Relaxed structures from a DFT study of thiophene adsorbed on amorphous SiO2 with 4.1 OH per nm²

They can include metastable forms and reference structures, such as a clean host or a free molecule. Learned potentials proposed many of the starting structures, and made any amorphous part.

A slab (C4H16O60SSi29), relaxed in r2SCAN+rVV10 with the first 34 atoms held:
110
Lattice="12.0481 0 0 -0.1842 12.0409 0 0 0 32" pbc="T T F"
H 6.495 8.504 5
H 1.397 2.37 5.221
H 5.891 4.253 5.189
H 11.44 11.547 5.236
O 0.269 11.591 5.618
O 0.771 2.226 5.933
O 8.161 3.645 6.092
H 10.633 4.226 6.212
Si 6.606 3.958 6.436
Si 6.571 8.685 6.449
Si 0.771 0.764 6.654
O 7.192 10.182 6.744
H 2.94 4.14 6.884
Si 9.444 3.98 7.027
O 5.941 2.668 7.147
O 7.549 7.546 7.092
O 5.076 8.57 7.086
O 2.237 0.405 7.21
O 6.488 5.182 7.481
O 9.145 0.083 7.704
O 11.695 0.874 7.784
O 9.067 5.368 7.81
O 3.884 10.753 7.875
O 9.703 2.679 7.951
Si 7.654 6.183 7.968
Si 7.948 10.878 8
Si 3.326 0.06 8.346
Si 10.2 1.178 8.301
Si 4.285 9.267 8.312
O 8.806 9.659 8.647
O 2.967 8.441 8.835
O 6.863 11.426 9.101
O 5.329 9.28 9.562
O 2.308 11.819 9.685
Si 3.013 4.297 8.328
O 3.022 5.893 8.455
O 4.473 1.162 8.66
Si 5.365 2.515 8.668
O 4.379 3.743 8.99
O 1.797 3.603 9.147
O 7.321 6.422 9.535
Si 2.855 7.019 9.569
O 6.528 2.626 9.808
O 10.348 1.095 9.904
Si 9.197 9.474 10.215
O 1.412 6.788 10.272
O 10.681 10.002 10.499
O 11.726 3.273 10.55
O 4.138 7.028 10.576
Si 1.294 3.314 10.663
O 9.001 7.962 10.716
Si 7.105 11.49 10.704
O 9.04 3.178 10.789
Si 10.451 2.36 10.921
Si 4.961 8.402 10.911
O 7.96 0.862 11.035
Si 7.604 2.435 11.011
Si 7.655 7.083 10.965
Si 2.01 0.285 11.139
O 8.178 10.362 11.105
O 1.957 1.918 11.192
O 0.334 11.788 11.378
O 6.407 7.998 11.493
O 1.686 4.575 11.635
Si 1.181 6.124 11.739
O 5.862 11.321 11.726
O 3.964 9.258 11.847
Si 11.427 10.576 11.811
O 7.94 6.045 12.164
O 11.713 6.162 12.328
O 2.769 11.629 12.265
O 10.73 1.827 12.413
O 0.229 9.315 12.358
O 7.109 2.756 12.519
O 1.969 7.176 12.71
O 10.366 11.217 12.884
Si 3.367 10.278 12.954
H 4.238 3.043 13.425
Si 1.172 8.452 13.362
Si 5.949 11.274 13.378
Si 10.297 0.695 13.473
H 8 10.382 13.453
Si 8.247 6.44 13.725
O 8.738 0.938 13.797
Si 11.198 6.601 13.826
O 9.703 7.184 13.751
O 6.217 0.727 13.948
Si 7.376 1.85 13.873
O 2.278 9.502 13.88
O 7.131 10.258 13.855
O 4.57 10.673 13.938
C 3.466 3.341 14.119
H 7.013 8.295 14.145
O 7.106 7.358 14.376
O 0.15 7.757 14.418
S 2.211 2.255 14.522
O 8.379 5.082 14.611
H 4.002 5.373 14.629
O 11.227 0.926 14.781
C 3.317 4.545 14.753
O 11.128 5.301 14.8
H 11.915 4.737 14.882
H 9.295 4.898 14.883
H 7.554 3.692 15.072
O 7.298 2.755 15.181
H 11.165 0.294 15.499
C 1.469 3.394 15.562
C 2.174 4.574 15.59
H 0.602 3.106 16.138
H 1.895 5.42 16.206

A slab (C4H16O60SSi29), relaxed in r2SCAN+rVV10 with the first 34 atoms held:
110
Lattice="12.0481 0 0 -0.1842 12.0409 0 0 0 32" pbc="T T F"
H 6.495 8.504 5
H 1.397 2.37 5.221
H 5.891 4.253 5.189
H 11.44 11.547 5.236
O 0.269 11.591 5.618
O 0.771 2.226 5.933
O 8.161 3.645 6.092
H 10.633 4.226 6.212
Si 6.606 3.958 6.436
Si 6.571 8.685 6.449
Si 0.771 0.764 6.654
O 7.192 10.182 6.744
H 2.94 4.14 6.884
Si 9.444 3.98 7.027
O 5.941 2.668 7.147
O 7.549 7.546 7.092
O 5.076 8.57 7.086
O 2.237 0.405 7.21
O 6.488 5.182 7.481
O 9.145 0.083 7.704
O 11.695 0.874 7.784
O 9.067 5.368 7.81
O 3.884 10.753 7.875
O 9.703 2.679 7.951
Si 7.654 6.183 7.968
Si 7.948 10.878 8
Si 3.326 0.06 8.346
Si 10.2 1.178 8.301
Si 4.285 9.267 8.312
O 8.806 9.659 8.647
O 2.967 8.441 8.835
O 6.863 11.426 9.101
O 5.329 9.28 9.562
O 2.308 11.819 9.685
Si 3.016 4.297 8.329
O 3.019 5.893 8.459
O 4.472 1.163 8.661
Si 5.366 2.515 8.67
O 4.384 3.746 8.989
O 1.803 3.598 9.147
O 7.319 6.42 9.536
Si 2.849 7.02 9.572
O 6.524 2.619 9.816
O 10.348 1.097 9.902
Si 9.193 9.471 10.215
O 1.404 6.791 10.271
O 11.721 3.287 10.535
O 10.677 9.999 10.499
O 4.131 7.031 10.581
Si 1.29 3.32 10.661
O 8.997 7.959 10.716
Si 7.105 11.49 10.705
O 9.037 3.181 10.782
Si 10.452 2.369 10.91
Si 4.957 8.404 10.911
O 7.966 0.859 11.042
Si 7.607 2.432 11.016
Si 7.651 7.081 10.966
Si 2.004 0.287 11.135
O 8.174 10.357 11.104
O 1.935 1.917 11.196
O 0.331 11.784 11.371
O 6.402 7.995 11.494
O 1.681 4.581 11.631
Si 1.178 6.129 11.742
O 5.862 11.324 11.726
O 3.963 9.268 11.843
Si 11.419 10.579 11.811
O 7.935 6.044 12.167
O 11.714 6.16 12.343
O 2.763 11.641 12.271
O 10.739 1.836 12.399
O 0.219 9.322 12.365
O 7.124 2.753 12.528
O 1.965 7.193 12.701
O 10.361 11.231 12.878
H 4.285 2.375 13.01
Si 3.367 10.287 12.952
Si 1.169 8.462 13.362
Si 5.958 11.268 13.378
Si 10.318 0.711 13.47
H 5.08 4.838 13.468
H 8.007 10.373 13.457
C 3.776 3.06 13.673
Si 8.247 6.444 13.727
O 8.767 0.959 13.827
Si 11.198 6.609 13.839
O 9.702 7.187 13.751
O 7.134 10.243 13.848
Si 7.392 1.853 13.887
C 4.205 4.39 13.921
O 2.278 9.511 13.879
O 4.572 10.68 13.936
O 6.249 0.714 13.956
H 7.016 8.301 14.142
H 2.099 1.797 14.368
C 2.648 2.726 14.364
O 7.103 7.363 14.372
O 0.155 7.763 14.424
O 8.374 5.086 14.614
O 11.297 0.95 14.74
C 3.396 5.051 14.8
O 11.121 5.322 14.831
H 9.284 4.907 14.907
H 11.927 4.804 14.983
H 7.539 3.697 15.088
O 7.299 2.755 15.195
H 3.491 6.057 15.176
S 2.124 4.034 15.34
H 11.145 0.451 15.545

A slab (C4H16O60SSi29), relaxed in r2SCAN+rVV10 with the first 34 atoms held:
110
Lattice="12.0481 0 0 -0.1842 12.0409 0 0 0 32" pbc="T T F"
H 6.495 8.504 5
H 1.397 2.37 5.221
H 5.891 4.253 5.189
H 11.44 11.547 5.236
O 0.269 11.591 5.618
O 0.771 2.226 5.933
O 8.161 3.645 6.092
H 10.633 4.226 6.212
Si 6.606 3.958 6.436
Si 6.571 8.685 6.449
Si 0.771 0.764 6.654
O 7.192 10.182 6.744
H 2.94 4.14 6.884
Si 9.444 3.98 7.027
O 5.941 2.668 7.147
O 7.549 7.546 7.092
O 5.076 8.57 7.086
O 2.237 0.405 7.21
O 6.488 5.182 7.481
O 9.145 0.083 7.704
O 11.695 0.874 7.784
O 9.067 5.368 7.81
O 3.884 10.753 7.875
O 9.703 2.679 7.951
Si 7.654 6.183 7.968
Si 7.948 10.878 8
Si 3.326 0.06 8.346
Si 10.2 1.178 8.301
Si 4.285 9.267 8.312
O 8.806 9.659 8.647
O 2.967 8.441 8.835
O 6.863 11.426 9.101
O 5.329 9.28 9.562
O 2.308 11.819 9.685
Si 3.016 4.297 8.329
O 3.02 5.893 8.459
O 4.472 1.163 8.661
Si 5.366 2.514 8.67
O 4.383 3.745 8.989
O 1.802 3.6 9.147
O 7.317 6.421 9.535
Si 2.851 7.02 9.572
O 6.525 2.618 9.816
O 10.348 1.097 9.902
Si 9.194 9.47 10.215
O 1.406 6.79 10.273
O 11.72 3.288 10.536
O 10.678 9.997 10.498
O 4.132 7.03 10.58
Si 1.289 3.32 10.661
O 8.997 7.957 10.716
Si 7.106 11.489 10.705
O 9.037 3.179 10.785
Si 10.452 2.368 10.911
Si 4.957 8.404 10.911
O 7.966 0.858 11.042
Si 7.606 2.43 11.017
Si 7.651 7.081 10.966
Si 2.003 0.286 11.135
O 8.175 10.356 11.104
O 1.933 1.916 11.194
O 0.332 11.782 11.371
O 6.403 7.997 11.494
O 1.681 4.579 11.633
Si 1.178 6.128 11.743
O 5.863 11.322 11.726
O 3.962 9.267 11.843
Si 11.42 10.576 11.809
O 7.933 6.042 12.165
O 11.713 6.161 12.342
O 2.764 11.641 12.271
O 10.742 1.833 12.399
O 0.219 9.318 12.363
O 7.123 2.749 12.53
O 1.966 7.19 12.704
O 10.361 11.227 12.877
Si 3.367 10.286 12.952
H 4.188 2.2 13.069
H 5.113 4.635 13.395
Si 1.169 8.46 13.363
Si 5.96 11.263 13.378
Si 10.32 0.708 13.469
H 8.006 10.361 13.455
C 3.722 2.942 13.701
Si 8.246 6.44 13.726
O 9.701 7.185 13.748
O 8.77 0.956 13.827
Si 11.197 6.609 13.838
O 7.134 10.235 13.847
Si 7.393 1.849 13.888
C 4.222 4.259 13.879
O 2.276 9.511 13.878
O 4.572 10.678 13.935
O 6.253 0.708 13.959
H 7.015 8.295 14.144
C 2.587 2.701 14.418
O 7.102 7.358 14.373
O 0.154 7.763 14.424
H 1.987 1.805 14.473
O 8.376 5.081 14.608
O 11.298 0.943 14.741
C 3.459 5.005 14.731
O 11.12 5.321 14.829
H 9.285 4.903 14.903
H 11.931 4.816 14.992
H 7.539 3.692 15.089
H 3.611 6.022 15.056
O 7.3 2.751 15.197
S 2.144 4.082 15.334
H 11.141 0.444 15.544

A slab (C4H16O60SSi29), relaxed in r2SCAN+rVV10 with the first 34 atoms held:
110
Lattice="12.0481 0 0 -0.1842 12.0409 0 0 0 32" pbc="T T F"
H 6.495 8.504 5
H 1.397 2.37 5.221
H 5.891 4.253 5.189
H 11.44 11.547 5.236
O 0.269 11.591 5.618
O 0.771 2.226 5.933
O 8.161 3.645 6.092
H 10.633 4.226 6.212
Si 6.606 3.958 6.436
Si 6.571 8.685 6.449
Si 0.771 0.764 6.654
O 7.192 10.182 6.744
H 2.94 4.14 6.884
Si 9.444 3.98 7.027
O 5.941 2.668 7.147
O 7.549 7.546 7.092
O 5.076 8.57 7.086
O 2.237 0.405 7.21
O 6.488 5.182 7.481
O 9.145 0.083 7.704
O 11.695 0.874 7.784
O 9.067 5.368 7.81
O 3.884 10.753 7.875
O 9.703 2.679 7.951
Si 7.654 6.183 7.968
Si 7.948 10.878 8
Si 3.326 0.06 8.346
Si 10.2 1.178 8.301
Si 4.285 9.267 8.312
O 8.806 9.659 8.647
O 2.967 8.441 8.835
O 6.863 11.426 9.101
O 5.329 9.28 9.562
O 2.308 11.819 9.685
Si 3.015 4.296 8.328
O 3.024 5.893 8.453
O 4.473 1.162 8.661
Si 5.365 2.514 8.668
O 4.381 3.743 8.99
O 1.8 3.601 9.149
O 7.321 6.421 9.536
Si 2.856 7.018 9.567
O 6.527 2.622 9.81
O 10.347 1.096 9.903
Si 9.195 9.472 10.215
O 1.41 6.785 10.265
O 11.723 3.279 10.545
O 10.679 10.001 10.498
O 4.136 7.027 10.575
Si 1.292 3.316 10.663
O 9 7.96 10.717
Si 7.104 11.49 10.704
O 9.038 3.178 10.789
Si 10.451 2.364 10.917
Si 4.96 8.401 10.911
O 7.961 0.86 11.04
Si 7.603 2.433 11.013
Si 7.654 7.081 10.967
Si 2.007 0.285 11.138
O 8.176 10.36 11.105
O 1.944 1.916 11.197
O 0.333 11.784 11.378
O 6.405 7.997 11.494
O 1.684 4.577 11.635
Si 1.181 6.127 11.734
O 5.86 11.32 11.724
O 3.962 9.261 11.843
Si 11.42 10.577 11.812
O 7.942 6.046 12.167
O 11.712 6.164 12.322
O 2.765 11.634 12.27
O 10.734 1.83 12.408
O 0.216 9.317 12.367
O 7.108 2.755 12.521
O 1.966 7.186 12.699
O 10.357 11.225 12.878
Si 3.366 10.279 12.952
H 4.149 2.392 13.348
Si 1.168 8.454 13.361
H 8.001 10.374 13.446
Si 5.952 11.269 13.376
Si 10.299 0.702 13.471
Si 8.248 6.436 13.73
O 8.744 0.95 13.81
Si 11.202 6.595 13.824
O 9.707 7.174 13.76
O 6.224 0.721 13.947
Si 7.375 1.852 13.878
O 2.274 9.505 13.878
O 7.134 10.254 13.852
O 4.569 10.673 13.936
C 3.46 2.918 13.99
H 7.017 8.294 14.148
H 1.942 1.44 14.435
S 3.748 4.551 14.4
O 7.114 7.359 14.384
O 0.155 7.748 14.42
C 2.312 2.448 14.565
O 8.378 5.075 14.612
O 11.248 0.932 14.766
H 11.92 4.703 14.81
O 11.145 5.285 14.789
H 9.293 4.886 14.882
H 7.537 3.693 15.08
O 7.284 2.755 15.186
C 1.667 3.428 15.36
C 2.333 4.631 15.357
H 11.091 0.399 15.548
H 2.092 5.533 15.899
H 0.782 3.226 15.953
